Relaxed surfaces of ZnTa3S6 (P6322)

Miller indices refer to the conventional cell with roughly a = 5.8 Å, c = 12.3 Å. A slab's termination, or an adsorbate's site, needn't be the most stable one. Unless it was free, the lattice is the bulk crystal's, which may come from another functional.

A (0001) slab (24 S, 12 Ta and 4 Zn atoms), relaxed in RPBE:
40
Lattice="5.8571 0 0 0 10.1448 0 0 0 27.7219" pbc="T T F"
Zn 0.034 6.764 7.716
S 3.916 0.011 9.068
S 0.973 1.688 9.075
S 3.909 3.374 9.068
S 1.007 5.047 9.074
S 3.899 6.756 9.063
S 0.997 8.485 9.074
Ta 5.843 0.009 10.634
Ta 2.928 1.691 10.623
Ta 5.843 3.369 10.606
Ta 2.965 5.065 10.634
Ta 2.965 8.465 10.606
Ta 0.018 6.764 10.694
S 3.91 0.011 12.206
S 0.984 1.682 12.198
S 3.896 3.376 12.206
S 1.003 5.071 12.201
S 3.919 6.756 12.212
S 0.991 8.465 12.2
Zn 0.002 3.382 13.85
Zn 2.927 8.454 13.872
S 4.867 1.684 15.51
S 1.938 3.393 15.521
S 4.876 5.084 15.516
S 1.944 6.755 15.524
S 4.89 8.448 15.515
S 1.926 10.143 15.521
Ta 2.911 1.691 17.028
Ta 5.82 3.392 17.116
Ta 2.943 5.082 17.088
Ta 0.001 6.763 17.099
Ta 2.942 8.441 17.116
Ta 5.821 10.137 17.088
S 1.931 3.413 18.648
S 1.956 6.761 18.647
S 1.922 10.12 18.648
S 4.887 1.684 18.659
S 4.87 5.083 18.653
S 4.877 8.447 18.654
Zn 2.895 1.692 20.006

A (0001) slab with H added as an adsorbate (1 H, 48 S, 24 Ta and 8 Zn atoms), relaxed in RPBE with the first 42 atoms held:
81
Lattice="5.8571 10.1448 0 -5.8571 10.1448 0 0 0 27.7219" pbc="T T F"
Zn 0.034 6.764 6.466
Zn 0.034 16.909 6.466
S 0.973 1.688 7.825
S -1.948 3.374 7.818
S 1.007 5.047 7.824
S -1.958 6.756 7.813
S 3.899 6.756 7.813
S -4.86 8.485 7.824
S 0.997 8.485 7.824
S -1.941 10.156 7.818
S 3.916 10.156 7.818
S 0.973 11.833 7.825
S -1.948 13.519 7.818
S 1.007 15.192 7.824
Ta -0.014 3.369 9.356
Ta -2.892 5.065 9.384
Ta 0.018 6.764 9.444
Ta -2.892 8.465 9.356
Ta 2.965 8.465 9.356
Ta -0.014 10.154 9.384
Ta 5.843 10.154 9.384
Ta -2.93 11.835 9.373
Ta 2.928 11.835 9.373
Ta -0.014 13.514 9.356
Ta -2.892 15.209 9.384
Ta 0.018 16.909 9.444
S -4.873 11.827 10.948
S 0.984 11.827 10.948
S 1.003 5.071 10.951
S -1.938 6.756 10.962
S -4.867 8.465 10.95
S 0.991 8.465 10.95
S -1.947 10.156 10.956
S 3.91 10.156 10.956
S -1.961 13.52 10.956
S 3.896 13.52 10.956
S 1.003 15.216 10.951
S -1.938 16.901 10.962
Zn 0.002 3.382 12.6
Zn -2.93 8.454 12.622
Zn 2.927 8.454 12.622
Zn 0.002 13.527 12.6
S -0.963 5.087 14.255
S -3.889 6.756 14.263
S 1.967 6.755 14.26
S -0.942 8.451 14.255
S -3.91 10.149 14.268
S 1.951 10.16 14.283
S -0.967 11.821 14.256
S 4.869 11.824 14.271
S -3.892 13.537 14.262
S 1.971 13.528 14.28
S -0.958 15.236 14.25
S -0.943 18.602 14.257
Ta -0.017 3.39 15.848
Ta -2.895 5.079 15.826
Ta 0.022 6.761 15.834
Ta -0.009 10.135 15.83
Ta 5.841 10.143 15.83
Ta -2.92 11.839 15.768
Ta 2.928 11.838 15.834
Ta -0.009 13.541 15.847
Ta -2.89 15.23 15.821
Ta 0.022 16.916 15.834
Ta -2.89 8.441 15.851
Ta 2.963 8.447 15.852
S -0.94 1.69 17.41
S 1.951 3.42 17.385
S -0.963 5.082 17.386
S -3.881 6.762 17.38
S 1.977 6.762 17.378
S -0.955 8.443 17.39
S -3.914 10.118 17.39
S 1.939 10.107 17.403
S -0.943 11.834 17.402
S 1.942 13.572 17.401
S -0.961 15.232 17.385
S -0.96 18.593 17.389
Zn -2.942 11.84 18.72
Zn 2.911 11.839 18.892
H 2.918 11.84 20.424

A (0001) slab with OH added as an adsorbate (1 H, 1 O, 48 S, 24 Ta and 8 Zn atoms), relaxed in RPBE with the first 42 atoms held:
82
Lattice="5.8571 10.1448 0 -5.8571 10.1448 0 0 0 27.7219" pbc="T T F"
Zn 0.034 6.764 6.466
Zn 0.034 16.909 6.466
S 0.973 1.688 7.825
S -1.948 3.374 7.818
S 1.007 5.047 7.824
S -1.958 6.756 7.813
S 3.899 6.756 7.813
S -4.86 8.485 7.824
S 0.997 8.485 7.824
S -1.941 10.156 7.818
S 3.916 10.156 7.818
S 0.973 11.833 7.825
S -1.948 13.519 7.818
S 1.007 15.192 7.824
Ta -0.014 3.369 9.356
Ta -2.892 5.065 9.384
Ta 0.018 6.764 9.444
Ta -2.892 8.465 9.356
Ta 2.965 8.465 9.356
Ta -0.014 10.154 9.384
Ta 5.843 10.154 9.384
Ta -2.93 11.835 9.373
Ta 2.928 11.835 9.373
Ta -0.014 13.514 9.356
Ta -2.892 15.209 9.384
Ta 0.018 16.909 9.444
S -4.873 11.827 10.948
S 0.984 11.827 10.948
S 1.003 5.071 10.951
S -1.938 6.756 10.962
S -4.867 8.465 10.95
S 0.991 8.465 10.95
S -1.947 10.156 10.956
S 3.91 10.156 10.956
S -1.961 13.52 10.956
S 3.896 13.52 10.956
S 1.003 15.216 10.951
S -1.938 16.901 10.962
Zn 0.002 3.382 12.6
Zn -2.93 8.454 12.622
Zn 2.927 8.454 12.622
Zn 0.002 13.527 12.6
S -0.97 5.085 14.251
S 1.957 6.752 14.263
S -0.953 8.451 14.255
S 1.933 10.143 14.267
S -3.918 10.155 14.288
S -1.002 11.821 14.274
S 4.876 11.819 14.255
S -3.899 13.523 14.284
S 1.952 13.533 14.263
S -0.974 15.228 14.255
S 1.955 16.896 14.259
S -0.953 18.594 14.255
Ta -0.024 3.39 15.85
Ta -2.902 5.081 15.822
Ta 0.01 6.766 15.834
Ta -0.029 10.139 15.831
Ta 5.833 10.133 15.832
Ta -2.942 11.834 15.836
Ta 2.924 11.832 15.766
Ta -2.904 15.222 15.826
Ta 0.011 16.903 15.835
Ta -2.903 8.44 15.852
Ta 2.956 8.437 15.852
Ta -0.03 13.53 15.851
S -0.958 1.685 17.405
S 1.925 3.433 17.402
S -0.974 5.082 17.385
S -3.89 6.757 17.378
S 1.965 6.758 17.38
S -0.97 8.442 17.39
S -3.935 10.092 17.407
S 1.931 10.114 17.389
S -0.947 11.83 17.413
S 1.939 13.559 17.385
S -0.974 15.224 17.388
S -0.967 18.585 17.391
Zn 2.902 11.834 18.724
Zn -2.994 11.817 18.845
O -3.015 11.728 20.667
H -2.914 12.613 21.052
